Relaxed structures: F-43m InSb(100) on P21/c TaON(11-1)

4 cells of InSb(100) on 2 of TaON(11-1), with [010] along [101]; the film is strained by +0.7% and −3.3% in the plane and +1.6% along its normal. The learned potential PET-MAD placed the film on the substrate, for up to three pairs of terminations. DFT then relaxed up to 6 Å on each side of the interface, with the rest of the substrate held and the rest of the film rigid, and the same atoms of each slab alone.

The interface (28 In, 48 N, 48 O, 28 Sb and 48 Ta atoms), relaxed in r2SCAN+rVV10:
200
Lattice="6.5438 0 0 -0.3362 12.6887 0 0 0 53.76" pbc="T T F"
O 4.089 2.143 6.814
O 0.649 8.487 6.814
N 1.186 1.317 7.112
N 4.29 7.661 7.112
N 5.754 4.385 7.156
N 2.314 10.729 7.156
O 5.665 0.135 7.57
Ta 5.869 2.36 7.581
O 2.225 6.479 7.57
Ta 2.429 8.705 7.581
Ta 4.271 5.789 7.824
Ta 0.831 12.133 7.824
O 2.901 4.214 7.863
O 6.005 10.558 7.863
Ta 0.931 5.063 8.128
Ta 4.035 11.407 8.128
Ta 2.66 2.187 8.159
Ta 5.764 8.532 8.159
N 3.007 0.143 8.594
N 6.111 6.487 8.594
N 0.81 3.153 8.831
N 3.914 9.498 8.831
O 4.774 2.341 9.18
O 1.334 8.686 9.18
O 3.967 6.031 9.755
O 0.528 12.375 9.755
N 1.282 5.365 10.144
N 4.386 11.709 10.144
N 2.562 2.02 10.329
N 5.666 8.365 10.329
Ta 5.969 6.264 10.634
Ta 2.529 12.609 10.634
O 5.7 4.272 10.845
O 2.26 10.617 10.845
Ta 1.175 3.397 10.875
Ta 4.279 9.741 10.875
Ta 4.399 2.723 11.102
Ta 0.959 9.067 11.102
O 6.407 1.862 11.187
O 2.967 8.206 11.187
Ta 2.67 6.247 11.374
Ta 5.774 12.591 11.374
N 3.019 4.136 11.63
N 6.123 10.48 11.63
N 4.255 0.787 11.858
N 0.815 7.132 11.858
O 1.554 0.071 12.189
O 4.658 6.415 12.189
O 0.877 3.72 12.861
O 3.981 10.065 12.861
N 4.733 3.007 13.196
N 1.293 9.351 13.196
N 2.523 6.002 13.426
N 5.626 12.346 13.426
Ta 2.867 3.895 13.683
Ta 5.971 10.239 13.683
O 2.597 1.918 13.914
O 5.701 8.262 13.914
Ta 4.587 1.079 13.957
Ta 1.147 7.424 13.957
Ta 1.284 0.358 14.159
O 6.378 5.863 14.201
Ta 4.388 6.702 14.159
O 2.938 12.207 14.201
Ta 6.108 3.886 14.432
Ta 2.668 10.23 14.432
N 6.453 1.779 14.689
N 3.013 8.124 14.689
N 4.243 4.774 14.92
N 0.803 11.119 14.92
O 1.554 4.061 15.254
O 4.658 10.405 15.254
O 4.317 1.366 15.926
O 0.877 7.71 15.926
N 1.629 0.652 16.26
N 4.733 6.997 16.26
N 5.963 3.648 16.491
N 2.523 9.992 16.491
Ta 6.307 1.541 16.748
Ta 2.867 7.885 16.748
Ta 4.587 5.069 17.021
O 2.597 5.908 16.979
Ta 1.147 11.414 17.021
O 5.701 12.252 16.979
Ta 1.284 4.348 17.223
Ta 4.388 10.692 17.223
O 3.274 3.509 17.266
O -0.166 9.853 17.266
Ta 3.004 1.532 17.497
Ta 6.108 7.876 17.497
N -0.091 5.769 17.754
N 3.013 12.114 17.754
N 1.139 2.42 17.985
N 4.243 8.765 17.985
O 4.994 1.707 18.319
O 1.554 8.051 18.319
O 4.317 5.356 18.991
O 0.877 11.701 18.991
N 1.622 4.65 19.316
N 4.73 10.997 19.322
N 2.856 1.277 19.558
N 5.96 7.633 19.561
Ta 6.305 5.532 19.796
Ta 2.873 11.872 19.798
O 6.011 3.564 20.003
O 2.583 9.915 20.016
Ta 1.473 2.709 20.061
Ta 4.58 9.052 20.09
O 0.167 1.15 20.334
Ta 4.703 2.013 20.294
O 3.278 7.503 20.333
Ta 1.275 8.375 20.312
Ta 3.012 5.51 20.544
Ta 6.114 11.845 20.557
N 3.32 3.408 20.817
N -0.116 9.76 20.83
N 1.156 6.413 21.033
N 4.588 0.048 21.067
O 4.999 5.727 21.4
O 1.577 12.064 21.429
O 1.132 3.065 21.992
O 4.255 9.385 22.047
N 5.027 2.284 22.343
N 1.635 8.64 22.379
N 2.86 5.256 22.576
N 5.981 11.61 22.608
Ta 3.19 3.23 22.951
Ta 1.473 6.689 23.016
Ta -0.239 9.56 22.975
Ta 4.927 0.33 23.058
O 2.926 1.214 23.214
O 6.079 7.518 23.246
Ta 4.713 5.947 23.347
Ta 1.277 12.342 23.34
O 0.186 5.215 23.448
Ta 6.459 3.087 23.538
Ta 3.129 9.337 23.719
O 3.307 11.667 23.706
N 0.146 1.077 23.912
N 3.235 7.329 23.961
N 4.648 4.082 24.076
N 1.253 10.427 24.133
O 1.758 3.318 24.38
O 4.981 9.615 24.365
In 1.873 4.103 26.446
In 1.288 10.578 26.443
Sb 6.365 5.957 26.78
Sb 3.333 8.823 26.913
Sb 3.786 2.247 27.03
Sb 6.035 12.535 26.999
In 1.526 7.361 28.613
In 1.797 1.048 28.705
In 5.02 4.213 28.666
In 4.777 10.597 28.665
Sb 0.137 2.657 30.331
Sb 3.282 5.815 30.259
Sb -0.077 8.991 30.289
Sb 3.112 12.137 30.337
In 5.054 1.056 31.981
In 1.698 4.228 31.981
In 4.886 7.401 31.981
In 1.53 10.573 31.981
Sb 3.376 2.643 33.61
Sb 0.02 5.815 33.61
Sb 3.208 8.987 33.61
Sb -0.148 12.159 33.61
In 1.782 1.056 35.296
In 4.97 4.228 35.296
In 1.614 7.401 35.296
In 4.802 10.573 35.296
Sb 0.104 2.643 36.925
Sb 3.292 5.815 36.925
Sb -0.064 8.987 36.925
Sb 3.124 12.159 36.925
In 5.054 1.056 38.611
In 1.698 4.228 38.611
In 4.886 7.401 38.611
In 1.53 10.573 38.611
Sb 3.376 2.643 40.239
Sb 0.02 5.815 40.239
Sb 3.208 8.987 40.239
Sb -0.148 12.159 40.239
In 1.782 1.056 41.925
In 4.97 4.228 41.925
In 1.614 7.401 41.925
In 4.802 10.573 41.925
Sb 0.115 2.628 43.537
Sb 3.285 5.832 43.538
Sb -0.053 8.972 43.537
Sb 3.117 12.176 43.538
In 5.057 1.058 45.262
In 1.698 4.232 45.25
In 4.889 7.403 45.262
In 1.53 10.577 45.25
Sb 3.684 2.971 46.944
Sb 6.278 5.512 46.947
Sb 3.516 9.315 46.944
Sb 6.11 11.856 46.947
In 1.796 1.066 46.984
In 1.628 7.41 46.984

The strained slab of F-43m InSb(100) alone (28 In and 28 Sb atoms), relaxed in r2SCAN+rVV10:
56
Lattice="6.5438 0 0 -0.3362 12.6887 0 0 0 33.6" pbc="T T F"
In 1.747 4.207 6.63
In 1.579 10.551 6.63
Sb 3.69 2.346 6.742
Sb 6.345 6.066 6.743
Sb 3.522 8.691 6.742
Sb 6.178 12.41 6.742
In 1.83 1.035 8.523
In 5.016 4.207 8.505
In 1.661 7.379 8.523
In 4.849 10.551 8.505
Sb 0.154 2.632 10.161
Sb 3.338 5.786 10.161
Sb -0.014 8.976 10.161
Sb 3.17 12.13 10.161
In 5.101 1.039 11.835
In 1.745 4.211 11.835
In 4.933 7.383 11.835
In 1.577 10.555 11.835
Sb 3.423 2.625 13.464
Sb 0.067 5.797 13.464
Sb 3.255 8.97 13.464
Sb -0.101 12.142 13.464
In 1.829 1.039 15.15
In 5.017 4.211 15.15
In 1.661 7.383 15.15
In 4.849 10.555 15.15
Sb 0.151 2.625 16.779
Sb 3.339 5.797 16.779
Sb -0.017 8.97 16.779
Sb 3.171 12.142 16.779
In 5.101 1.039 18.465
In 1.745 4.211 18.465
In 4.933 7.383 18.465
In 1.577 10.555 18.465
Sb 3.423 2.625 20.093
Sb 0.067 5.797 20.093
Sb 3.255 8.97 20.093
Sb -0.101 12.142 20.093
In 1.829 1.039 21.779
In 5.017 4.211 21.779
In 1.661 7.383 21.779
In 4.849 10.555 21.779
Sb 0.161 2.61 23.391
Sb 3.332 5.814 23.392
Sb -0.007 8.955 23.391
Sb 3.164 12.158 23.392
In 5.103 1.041 25.116
In 1.744 4.215 25.104
In 4.935 7.385 25.116
In 1.576 10.559 25.104
In 1.842 1.048 26.838
Sb 3.731 2.953 26.798
Sb 6.324 5.494 26.801
In 1.674 7.393 26.838
Sb 3.563 9.297 26.798
Sb 6.156 11.839 26.801

The interface (28 In, 48 N, 48 O, 28 Sb and 48 Ta atoms), relaxed in r2SCAN+rVV10:
200
Lattice="6.5438 0 0 -0.3362 12.6887 0 0 0 56" pbc="T T F"
O 4.089 2.143 7.029
O 0.649 8.487 7.029
N 1.186 1.317 7.327
N 4.29 7.661 7.327
N 5.754 4.385 7.371
N 2.314 10.729 7.371
O 5.665 0.135 7.786
Ta 5.869 2.36 7.796
O 2.225 6.479 7.786
Ta 2.429 8.705 7.796
Ta 4.271 5.789 8.039
Ta 0.831 12.133 8.039
O 2.901 4.214 8.078
O 6.005 10.558 8.078
Ta 0.931 5.063 8.343
Ta 4.035 11.407 8.343
Ta 2.66 2.187 8.374
Ta 5.764 8.532 8.374
N 3.007 0.143 8.809
N 6.111 6.487 8.809
N 0.81 3.153 9.046
N 3.914 9.498 9.046
O 4.774 2.341 9.395
O 1.334 8.686 9.395
O 3.967 6.031 9.97
O 0.528 12.375 9.97
N 1.282 5.365 10.36
N 4.386 11.709 10.36
N 2.562 2.02 10.545
N 5.666 8.365 10.545
Ta 5.969 6.264 10.85
Ta 2.529 12.609 10.85
Ta 1.175 3.397 11.091
O 5.7 4.272 11.06
Ta 4.279 9.741 11.091
O 2.26 10.617 11.06
Ta 4.399 2.723 11.317
Ta 0.959 9.067 11.317
O 6.407 1.862 11.402
O 2.967 8.206 11.402
Ta 2.67 6.247 11.589
Ta 5.774 12.591 11.589
N 3.019 4.136 11.845
N 6.123 10.48 11.845
N 4.255 0.787 12.073
N 0.815 7.132 12.073
O 1.554 0.071 12.404
O 4.658 6.415 12.404
O 0.877 3.72 13.077
O 3.981 10.065 13.077
N 4.733 3.007 13.411
N 1.293 9.351 13.411
N 2.523 6.002 13.641
N 5.626 12.346 13.641
Ta 2.867 3.895 13.898
Ta 5.971 10.239 13.898
O 2.597 1.918 14.129
O 5.701 8.262 14.129
Ta 4.587 1.079 14.172
Ta 1.147 7.424 14.172
Ta 1.284 0.358 14.374
O 6.378 5.863 14.417
Ta 4.388 6.702 14.374
O 2.938 12.207 14.417
Ta 6.108 3.886 14.648
Ta 2.668 10.23 14.648
N 6.453 1.779 14.905
N 3.013 8.124 14.905
N 4.243 4.774 15.135
N 0.803 11.119 15.135
O 1.554 4.061 15.469
O 4.658 10.405 15.469
O 4.317 1.366 16.142
O 0.877 7.71 16.142
N 1.629 0.652 16.476
N 4.733 6.997 16.476
N 5.963 3.648 16.706
N 2.523 9.992 16.706
Ta 6.307 1.541 16.963
Ta 2.867 7.885 16.963
Ta 4.587 5.069 17.237
O 2.597 5.908 17.194
Ta 1.147 11.414 17.237
O 5.701 12.252 17.194
Ta 1.284 4.348 17.439
Ta 4.388 10.692 17.439
O 3.274 3.509 17.482
O -0.166 9.853 17.482
Ta 3.004 1.532 17.712
Ta 6.108 7.876 17.712
N -0.091 5.769 17.97
N 3.013 12.114 17.97
N 1.139 2.42 18.2
N 4.243 8.765 18.2
O 4.994 1.707 18.534
O 1.554 8.051 18.534
O 4.317 5.356 19.207
O 0.877 11.701 19.207
N 1.634 4.655 19.546
N 4.736 10.978 19.533
N 2.853 1.294 19.774
N 5.962 7.633 19.767
Ta 6.302 5.523 20.019
Ta 2.865 11.874 20.02
O 6.017 3.559 20.212
O 2.58 9.901 20.223
Ta 1.476 2.711 20.294
Ta 4.578 9.051 20.285
Ta 4.711 2.011 20.523
Ta 1.263 8.367 20.503
O 0.18 1.154 20.567
O 3.274 7.5 20.564
Ta 3.033 5.498 20.787
Ta 6.123 11.843 20.777
N 3.319 3.409 21.076
N -0.139 9.743 21.075
N 4.591 0.047 21.23
N 1.156 6.411 21.268
O 5.024 5.714 21.611
O 1.561 12.021 21.622
O 1.125 3.1 22.241
O 4.246 9.398 22.261
N 5.084 2.266 22.578
N 1.599 8.657 22.55
N 5.965 11.616 22.844
N 2.879 5.308 22.864
Ta 3.171 3.19 23.206
Ta 1.45 6.701 23.241
Ta 6.286 9.56 23.215
Ta 4.909 0.358 23.263
O 2.924 1.172 23.347
O 6.063 7.542 23.531
Ta 4.726 5.897 23.629
Ta 1.279 12.273 23.613
O 3.273 11.547 23.691
Ta -0.028 3.101 23.848
O 0.203 5.255 23.799
Ta 3.005 9.495 23.768
N 0.184 1.056 24.176
N 4.687 4.053 24.268
N 3.075 7.511 24.273
N 1.198 10.378 24.355
O 1.822 3.248 24.608
O 4.881 9.611 24.728
Sb 5.595 0.742 26.03
Sb 3.767 6.726 26.175
In 2.293 0.129 26.557
In 5.057 9.171 26.959
In 1.501 5.375 27.178
In 6.103 3.276 27.362
Sb 3.679 11.149 28.436
Sb 0.623 7.85 28.48
Sb 4.002 4.625 28.698
Sb 1.073 1.413 28.871
In 5.644 6.297 30.303
In 2.28 9.41 30.254
In 5.427 12.514 30.283
In 2.524 3.089 30.48
Sb 4.126 1.463 31.963
Sb 0.77 4.636 31.963
Sb 3.958 7.808 31.963
Sb 0.602 10.98 31.963
In 5.72 3.049 33.649
In 2.364 6.221 33.649
In 5.552 9.393 33.649
In 2.196 12.566 33.649
Sb 0.854 1.463 35.278
Sb 4.042 4.636 35.278
Sb 0.686 7.808 35.278
Sb 3.873 10.98 35.278
In 2.448 3.049 36.964
In 5.636 6.221 36.964
In 2.28 9.393 36.964
In 5.468 12.566 36.964
Sb 4.126 1.463 38.593
Sb 0.77 4.636 38.593
Sb 3.958 7.808 38.593
Sb 0.602 10.98 38.593
In 5.72 3.049 40.279
In 2.364 6.221 40.279
In 5.552 9.393 40.279
In 2.196 12.566 40.279
Sb 0.854 1.463 41.907
Sb 4.042 4.636 41.907
Sb 0.686 7.808 41.907
Sb 3.873 10.98 41.907
In 2.425 3.041 43.585
In 5.653 6.237 43.583
In 2.256 9.385 43.585
In 5.485 12.581 43.583
Sb 4.132 1.474 45.22
Sb 3.964 7.818 45.22
Sb 0.778 4.649 45.252
Sb 0.61 10.993 45.252
In 5.319 3.457 46.822
In 2.786 5.84 46.824
In 5.151 9.801 46.822
In 2.618 12.184 46.824
Sb 4.011 4.606 48.936
Sb 3.843 10.95 48.936

The strained slab of F-43m InSb(100) alone (28 In and 28 Sb atoms), relaxed in r2SCAN+rVV10:
56
Lattice="6.5438 0 0 -0.3362 12.6887 0 0 0 36" pbc="T T F"
Sb 0.508 0.92 6.568
Sb 4.275 6.053 6.798
In 3.884 1.243 7.336
In 1.732 5.683 7.841
In 0.314 3.308 7.873
In 4.804 8.533 8.177
Sb 3.652 11.028 8.853
Sb 4.44 4.305 9.117
Sb 1.34 0.685 9.286
Sb 0.731 7.829 9.297
In 2.323 2.973 10.73
In 5.314 12.4 10.758
In 5.632 6.187 10.894
In 2.37 9.508 10.864
Sb 4.079 1.407 12.457
Sb 0.724 4.579 12.457
Sb 3.911 7.752 12.457
Sb 0.555 10.924 12.457
In 5.674 2.993 14.143
In 2.318 6.165 14.143
In 5.506 9.337 14.143
In 2.15 12.509 14.143
Sb 0.808 1.407 15.771
Sb 3.995 4.579 15.771
Sb 0.639 7.752 15.771
Sb 3.827 10.924 15.771
In 2.402 2.993 17.457
In 5.59 6.165 17.457
In 2.234 9.337 17.457
In 5.421 12.509 17.457
Sb 4.079 1.407 19.086
Sb 0.724 4.579 19.086
Sb 3.911 7.752 19.086
Sb 0.555 10.924 19.086
In 5.674 2.993 20.772
In 2.318 6.165 20.772
In 5.506 9.337 20.772
In 2.15 12.509 20.772
Sb 0.808 1.407 22.401
Sb 3.995 4.579 22.401
Sb 0.639 7.752 22.401
Sb 3.827 10.924 22.401
In 2.378 2.984 24.078
In 5.606 6.181 24.077
In 2.21 9.329 24.078
In 5.438 12.525 24.077
Sb 4.086 1.417 25.714
Sb 0.731 4.593 25.746
Sb 3.917 7.762 25.714
Sb 0.563 10.937 25.746
In 5.273 3.4 27.316
In 2.74 5.784 27.318
In 5.105 9.745 27.316
In 2.572 12.128 27.318
Sb 3.965 4.55 29.43
Sb 3.797 10.894 29.43
